Relaxed crystal structures

CeNbO4 (C2/c), relaxed in r2SCAN:
{"group": "C2/c", "cell": {"a": 7.304, "b": 11.43, "c": 5.198, "beta": 131.12}, "sites": [["Ce", "4e", 0, 0.1293, 0.25], ["Nb", "4e", 0, 0.6048, 0.25], ["O", "8f", 0.1522, 0.2945, 0.6621], ["O", "8f", 0.2384, 0.4668, 0.1873]]}

PmNbO4 (C2/c), relaxed in r2SCAN:
{"group": "C2/c", "cell": {"a": 7.248, "b": 11.277, "c": 5.171, "beta": 131.65}, "sites": [["Pm", "4e", 0, 0.1285, 0.25], ["Nb", "4e", 0, 0.6075, 0.25], ["O", "8f", 0.1539, 0.2922, 0.6601], ["O", "8f", 0.2429, 0.4668, 0.1895]]}

SmNbO4 (P2/c), relaxed in r2SCAN:
{"group": "P2/c", "cell": {"a": 5.18, "b": 5.528, "c": 5.397, "beta": 95.85}, "sites": [["Sm", "2e", 0, 0.7591, 0.25], ["Nb", "2f", 0.5, 0.3015, 0.25], ["O", "4g", 0.2679, 0.4402, 0.4801], ["O", "4g", 0.2572, 0.0855, 0.1019]]}

SmNbO4 (P21/c), relaxed in r2SCAN:
{"group": "P2_1/c", "cell": {"a": 7.532, "b": 5.385, "c": 7.744, "beta": 98.65}, "sites": [["Sm", "4e", 0.3535, 0.7739, 0.1073], ["Nb", "4e", 0.1631, 0.2738, 0.326], ["O", "4e", 0.1663, 0.1344, 0.0612], ["O", "4e", 0.0623, 0.5919, 0.195], ["O", "4e", 0.3865, 0.4922, 0.333], ["O", "4e", 0.3301, 0.0096, 0.375]]}
